Relaxed crystal structures

Zr2TiNS2 (P63/mmc), relaxed in r2SCAN:
{"group": "P6_3/mmc", "cell": {"a": 3.375, "c": 18.255}, "sites": [["N", "2a", 0, 0, 0], ["Zr", "4f", "1/3", "2/3", 0.0639], ["S", "4f", "2/3", "1/3", 0.1654], ["Ti", "2c", "1/3", "2/3", 0.25]]}

ScZr2CS2 (R-3m), relaxed in r2SCAN:
{"group": "R-3m", "cell": {"a": 3.46, "c": 28.207}, "sites": [["C", "3a", 0, 0, 0], ["Sc", "3b", 0, 0, 0.5], ["Zr", "6c", 0, 0, 0.3764], ["S", "6c", 0, 0, 0.2248]]}

Sc3Zr3N2S4 (P-6m2), relaxed in r2SCAN:
{"group": "P-6m2", "cell": {"a": 3.396, "c": 18.79}, "sites": [["Zr", "1a", 0, 0, 0], ["S", "2h", "1/3", "2/3", 0.0917], ["Sc", "2g", 0, 0, 0.1868], ["N", "2i", "2/3", "1/3", 0.2464], ["Zr", "2h", "1/3", "2/3", 0.3129], ["S", "2g", 0, 0, 0.4084], ["Sc", "1d", "1/3", "2/3", 0.5]]}

Sc3Zr3N2S4 (R3m), relaxed in r2SCAN:
{"group": "R3m", "cell": {"a": 3.422, "c": 55.68}, "sites": [["N", "3a", 0, 0, 0], ["Zr", "3a", 0, 0, 0.6877], ["S", "3a", 0, 0, 0.387], ["Sc", "3a", 0, 0, 0.7502], ["S", "3a", 0, 0, 0.1132], ["Sc", "3a", 0, 0, 0.8117], ["N", "3a", 0, 0, 0.4985], ["Zr", "3a", 0, 0, 0.1874], ["S", "3a", 0, 0, 0.8864], ["Sc", "3a", 0, 0, 0.2498], ["S", "3a", 0, 0, 0.6131], ["Zr", "3a", 0, 0, 0.3124]]}

Sc3Zr3N2S4 (P3m1), relaxed in r2SCAN:
{"group": "P3m1", "cell": {"a": 3.389, "c": 18.805}, "sites": [["N", "1c", "2/3", "1/3", 0], ["Sc", "1a", 0, 0, 0.0627], ["S", "1b", "1/3", "2/3", 0.1568], ["Zr", "1a", 0, 0, 0.2488], ["S", "1b", "1/3", "2/3", 0.3406], ["Sc", "1a", 0, 0, 0.4359], ["N", "1c", "2/3", "1/3", 0.4951], ["Zr", "1b", "1/3", "2/3", 0.5617], ["S", "1a", 0, 0, 0.6584], ["Zr", "1b", "1/3", "2/3", 0.7506], ["S", "1a", 0, 0, 0.8429], ["Sc", "1b", "1/3", "2/3", 0.9375]]}

Zr3Ti3B2S4 (P3m1), relaxed in r2SCAN:
{"group": "P3m1", "cell": {"a": 3.39, "c": 18.543}, "sites": [["B", "1c", "2/3", "1/3", 0], ["Ti", "1a", 0, 0, 0.0629], ["S", "1b", "1/3", "2/3", 0.1518], ["Zr", "1a", 0, 0, 0.2453], ["S", "1b", "1/3", "2/3", 0.3384], ["Ti", "1a", 0, 0, 0.4279], ["B", "1c", "2/3", "1/3", 0.4896], ["Zr", "1b", "1/3", "2/3", 0.5621], ["S", "1a", 0, 0, 0.6614], ["Zr", "1b", "1/3", "2/3", 0.755], ["S", "1a", 0, 0, 0.8481], ["Ti", "1b", "1/3", "2/3", 0.9372]]}

Zr3Ti3B2S4 (P-6m2), relaxed in r2SCAN:
{"group": "P-6m2", "cell": {"a": 3.397, "c": 18.533}, "sites": [["Zr", "1a", 0, 0, 0], ["S", "2h", "1/3", "2/3", 0.0931], ["Ti", "2g", 0, 0, 0.1825], ["B", "2i", "2/3", "1/3", 0.2444], ["Zr", "2h", "1/3", "2/3", 0.3169], ["S", "2g", 0, 0, 0.4164], ["Ti", "1d", "1/3", "2/3", 0.5]]}

Sc2Zr2NS3 (R3m), relaxed in r2SCAN:
{"group": "R3m", "cell": {"a": 3.421, "c": 38.266}, "sites": [["N", "3a", 0, 0, 0], ["Sc", "3a", 0, 0, 0.3624], ["S", "3a", 0, 0, 0.7425], ["Zr", "3a", 0, 0, 0.4539], ["S", "3a", 0, 0, 0.8327], ["Sc", "3a", 0, 0, 0.5436], ["S", "3a", 0, 0, 0.2537], ["Zr", "3a", 0, 0, 0.6344]]}

Zr3Ti3P2S4 (P3m1), relaxed in r2SCAN:
{"group": "P3m1", "cell": {"a": 3.406, "c": 20.031}, "sites": [["P", "1b", "1/3", "2/3", 0], ["Ti", "1a", 0, 0, 0.0776], ["S", "1b", "1/3", "2/3", 0.1588], ["Zr", "1a", 0, 0, 0.2458], ["S", "1b", "1/3", "2/3", 0.3327], ["Ti", "1a", 0, 0, 0.4142], ["P", "1b", "1/3", "2/3", 0.4905], ["Zr", "1a", 0, 0, 0.5779], ["S", "1b", "1/3", "2/3", 0.6675], ["Zr", "1a", 0, 0, 0.7544], ["S", "1b", "1/3", "2/3", 0.8412], ["Ti", "1a", 0, 0, 0.9224]]}

Sc3Zr3C2S4 (P-6m2), relaxed in r2SCAN:
{"group": "P-6m2", "cell": {"a": 3.447, "c": 18.918}, "sites": [["Zr", "1a", 0, 0, 0], ["S", "2h", "1/3", "2/3", 0.0899], ["Sc", "2g", 0, 0, 0.1844], ["C", "2i", "2/3", "1/3", 0.2506], ["Zr", "2h", "1/3", "2/3", 0.3139], ["S", "2g", 0, 0, 0.4102], ["Sc", "1d", "1/3", "2/3", 0.5]]}

ScZr2CS2 (P63mc), relaxed in PBEsol:
{"group": "P6_3mc", "cell": {"a": 3.397, "c": 18.844}, "sites": [["C", "2a", 0, 0, 0], ["Sc", "2b", "1/3", "2/3", 0.0654], ["S", "2b", "2/3", "1/3", 0.1602], ["Zr", "2b", "1/3", "2/3", 0.2493], ["S", "2b", "2/3", "1/3", 0.3393], ["Zr", "2b", "1/3", "2/3", 0.4359]]}

Sc3Zr3C2S4 (R3m), relaxed in r2SCAN:
{"group": "R3m", "cell": {"a": 3.472, "c": 55.932}, "sites": [["C", "3a", 0, 0, 0], ["Zr", "3a", 0, 0, 0.6884], ["S", "3a", 0, 0, 0.3878], ["Sc", "3a", 0, 0, 0.7504], ["S", "3a", 0, 0, 0.1125], ["Sc", "3a", 0, 0, 0.8112], ["C", "3a", 0, 0, 0.5001], ["Zr", "3a", 0, 0, 0.1878], ["S", "3a", 0, 0, 0.8872], ["Sc", "3a", 0, 0, 0.2496], ["S", "3a", 0, 0, 0.6122], ["Zr", "3a", 0, 0, 0.3116]]}
